Relaxed surfaces of ZrTi3C2 (P-3m1)

Miller indices refer to the conventional cell with roughly a = 6.3 Å, c = 5.1 Å. A slab's termination, or an adsorbate's site, needn't be the most stable one. Unless it was free, the lattice is the bulk crystal's, which may come from another functional.

A (0001) slab (8 C, 12 Ti and 4 Zr atoms, net moment 9.3 μB), relaxed in r2SCAN:
24
Lattice="6.2473 0 0 -3.1237 5.4104 0 0 0 22.8443" pbc="T T F"
Zr 0 3.607 7.565
Ti 1.572 0.908 7.793
Ti 4.675 0.908 7.793
Ti 3.124 3.595 7.793
C 0 0 8.863
C -1.556 2.709 8.864
C 1.556 2.709 8.864
C 0 5.403 8.864
Ti 0 1.807 10.031
Ti -1.558 4.507 10.031
Ti 1.558 4.507 10.031
Zr 3.124 1.803 10.257
Zr 0 3.607 12.587
Ti 1.565 0.904 12.813
Ti 4.682 0.904 12.813
Ti 3.124 3.603 12.813
C 0 0 13.982
C 3.124 0.007 13.98
C 1.568 2.702 13.98
C 4.679 2.702 13.98
Ti 0 1.815 15.051
Ti -1.551 4.503 15.051
Ti 1.551 4.503 15.051
Zr 3.124 1.803 15.279
